Relaxed surfaces of NaCs2P3O9 (R3)

Miller indices refer to the conventional cell with roughly a = 7.4 Å, c = 16.5 Å. A slab's termination, or an adsorbate's site, needn't be the most stable one. Unless it was free, the lattice is the bulk crystal's, which may come from another functional.

A (11-20) slab (6 Cs, 3 Na, 27 O and 9 P atoms), relaxed in r2SCAN with the first 18 atoms held:
45
Lattice="6.9677 0 0 -0.8952 10.1259 0 0 0 28.3647" pbc="T T F"
P 3.955 4.166 12.069
O 5.216 4.949 12.173
O 2.676 5.106 12.397
O 1.502 0.759 12.846
O 3.783 2.879 12.773
P -0.567 9.99 13.032
O 6.088 0.711 13.749
O -0.268 8.896 14.191
Na 2.656 2.062 14.679
Cs -0.035 5.384 14.679
Cs 3.456 8.094 14.679
P 6.137 1.356 15.236
O 0.232 2.394 15.317
O 2.728 4.238 15.592
O 4.753 1.63 15.673
P 0.024 9.229 15.769
O 1.285 10.012 15.874
O 6.607 0.043 16.098
O 2.924 4.351 8.165
P 3.537 5.011 9.328
O 4.791 5.81 9.288
Cs 0.105 3.935 9.619
O 2.352 5.907 10.027
O 3.692 3.85 10.485
Cs 3.879 0.387 11.156
Na 5.568 7.076 11.219
P 2.243 6.43 11.545
O 0.809 6.67 11.823
O 3.249 7.507 11.78
O 5.765 9.286 11.892
O 4.661 5.731 16.464
O -0.163 7.958 16.496
P 3.421 4.937 16.691
O 2.296 5.907 17.365
O 3.641 3.866 17.874
Cs 3.797 0.372 18.436
Na 5.863 6.898 18.373
Cs 0.552 3.308 18.472
P 2.45 6.646 18.824
O 3.604 7.589 18.764
O 1.099 7.098 19.208
P 3.978 4.236 19.444
O 5.32 4.875 19.486
O 2.822 5.338 19.726
O 3.652 2.989 20.167

A (10-11) slab (8 Cs, 4 Na, 36 O and 12 P atoms), relaxed in r2SCAN with the first 22 atoms held:
60
Lattice="6.9677 0 0 -0.8952 12.5428 0 0 0 28.3311" pbc="T T F"
O 2.676 1.101 12.159
P 2.206 2.67 12.238
Na 5.692 3.568 12.205
O 5.712 7.372 12.159
P 5.242 8.941 12.238
Na 1.76 9.839 12.205
O 0.821 2.633 12.753
O 3.858 8.904 12.753
O 3.269 3.46 12.917
O -0.663 9.731 12.917
O 5.764 4.786 14.226
Cs 3.002 6.25 14.166
O 1.833 11.057 14.226
Cs 6.038 12.521 14.166
P 6.4 4.669 15.554
P 2.469 10.941 15.554
Cs 3.456 2.167 15.765
O 6.7 3.102 15.844
Cs -0.475 8.438 15.765
O 2.768 9.374 15.844
O 0.607 5.502 15.932
O 3.643 11.773 15.932
O 2.692 2.977 8.249
O 5.558 8.95 8.207
Cs -0.011 4.324 8.52
Cs 2.885 8.039 9.201
P 6.293 8.927 9.487
P 3.336 2.785 9.569
O 0.55 9.746 9.707
O 3.566 1.196 9.814
O -0.347 7.371 9.838
O 4.572 3.522 9.948
Cs -0.383 12.534 9.984
O 2.148 3.047 10.662
O 5.207 9.298 10.651
O 2.692 11.591 11.054
O -0.074 5.341 11.243
P 3.883 0.482 11.257
P 0.017 6.81 11.349
O 5.199 0.958 11.763
O 1.268 7.477 11.802
O 5.194 4.926 16.629
O 1.284 11.247 16.631
O 6.748 0.982 17.146
P -0.007 2.435 17.317
O 2.767 7.331 17.252
P 3.081 8.775 17.354
O 1.284 2.962 17.847
O 4.421 9.269 17.755
Na 4.93 11.536 18.016
O 5.706 3.018 18.148
Na 1.72 5.446 18.061
P 5.289 4.625 18.235
O 1.911 9.473 18.227
P 1.471 11.042 18.25
O 2.609 11.884 18.729
O 3.898 4.599 18.751
O 6.405 5.379 18.835
O 0.131 11.158 18.854
Cs 3.025 1.944 19.977

A (01-12) slab (6 Cs, 3 Na, 27 O and 9 P atoms), relaxed in r2SCAN with the first 19 atoms held:
45
Lattice="6.9677 0 0 0 7.4018 0 0 0 31.0846" pbc="T T F"
Na 5.207 0 12.436
O 0.663 0.638 12.769
O 4.08 5.496 13.253
Cs 0.475 3.701 13.406
O 4.199 3.212 14.207
P 3.908 4.791 14.54
O 5.135 0.913 14.612
P 4.499 2.054 15.302
O 2.646 4.896 15.323
O 5.187 5.12 15.48
Cs 0.93 0 15.758
O 5.706 2.771 16.148
O 3.325 1.867 16.197
P 5.657 4.258 16.793
O 0.074 4.694 17.067
Na 2.171 3.701 17.499
O 4.594 4.339 17.832
O 1.044 1.795 18.316
Cs 4.407 0 18.469
Cs 2.973 1.014 8.189
O 5.975 1.46 8.24
O 0.27 6.793 8.93
O 2.149 5.164 9.062
P 6.286 0.611 9.41
P 1.124 5.809 9.912
O 5.152 0.079 10.223
O 0.349 1.424 10.367
Cs 4.42 4.05 10.566
O 0.216 5.043 10.8
O 1.915 6.924 10.808
P 1.406 0.888 11.498
O 2.542 1.841 11.492
O 1.089 6.904 19.241
P 0.859 1.083 19.596
O 1.885 4.554 19.666
O 6.549 1.24 20.347
P 1.268 5.712 20.347
O 2.146 1.335 20.546
Cs 4.636 3.629 20.899
O 0.009 5.615 21.136
O 2.471 6.356 21.246
P 2.498 0.449 21.897
O 3.926 0.741 22.19
Na 6.179 0.127 22.32
O 1.406 0.603 22.878

A (3-1-21) slab (10 Cs, 5 Na, 45 O and 15 P atoms), relaxed in r2SCAN with the first 37 atoms held:
75
Lattice="6.9677 0 0 -2.141 15.6332 0 0 0 30.7429" pbc="T T F"
O -0.607 8.39 12.412
P 4.762 3.74 12.628
O 3.699 4.768 12.794
O 3.304 0.98 13.031
O 1.204 6.624 12.964
O 4.08 10.431 12.984
Na 1.276 4.294 13.336
O 4.811 2.761 13.92
O 5.187 12.506 13.877
P 3.908 11.515 13.973
Cs 3.966 7.521 14.122
O 2.646 12.301 14.057
P 3.604 1.769 14.416
O 0.074 13.948 14.666
O 2.429 2.594 14.809
Cs 0.475 10.155 14.764
P -1.31 13.578 15.025
O 4.594 14.606 15.192
O 4.24 0.829 15.361
O 0.148 4.636 15.381
O 4.199 10.818 15.428
Na 2.171 14.132 15.733
O 1.256 6.711 16.274
O -1.261 12.599 16.317
P -0.024 5.72 16.37
Cs 0.035 1.726 16.52
O 5.683 6.506 16.454
P 4.499 11.607 16.813
O 3.11 8.152 17.063
Cs 3.511 4.36 17.161
O 3.325 12.433 17.206
P 1.726 7.783 17.422
O 0.663 8.811 17.589
O 0.268 5.023 17.826
O 5.135 10.667 17.759
O 1.044 14.474 17.779
Na 5.207 8.337 18.13
O 0.314 6.456 8.208
P 0.035 7.532 9.188
O 1.236 8.613 9.154
O 5.685 8.212 9.276
Cs 0.12 3.751 9.5
O 3.001 10.155 10.05
Cs 3.528 6.496 10.069
P 1.635 9.679 10.334
O 3.271 0.534 10.586
O 0.332 6.803 10.638
O 0.5 10.607 10.596
Na 5.163 9.884 10.931
O 4.319 2.656 11.463
P 3.063 1.631 11.554
O 1.794 2.422 11.555
O 1.766 8.614 11.578
Cs 1.022 13.291 11.803
P 0.585 7.588 12.038
O 6.151 4.094 12.25
Cs 6.705 0.571 12.792
O 2.025 1.04 18.486
P 3.089 0.02 18.67
O 4.534 0.758 18.71
O 1.773 6.816 18.698
Cs 0.932 11.761 18.917
P 0.495 5.892 19.224
O -0.671 6.769 19.452
O 6.35 2.133 19.716
O 3.914 3.026 19.684
P 4.893 1.919 19.809
Na 1.547 2.734 20.2
O 1.053 4.944 20.197
O 0.898 15.038 20.184
O 4.605 1.094 21.186
P 3.281 0.224 21.569
O 2.123 1.131 21.798
O 1.567 14.891 22.607
Cs 4.573 15.552 22.904
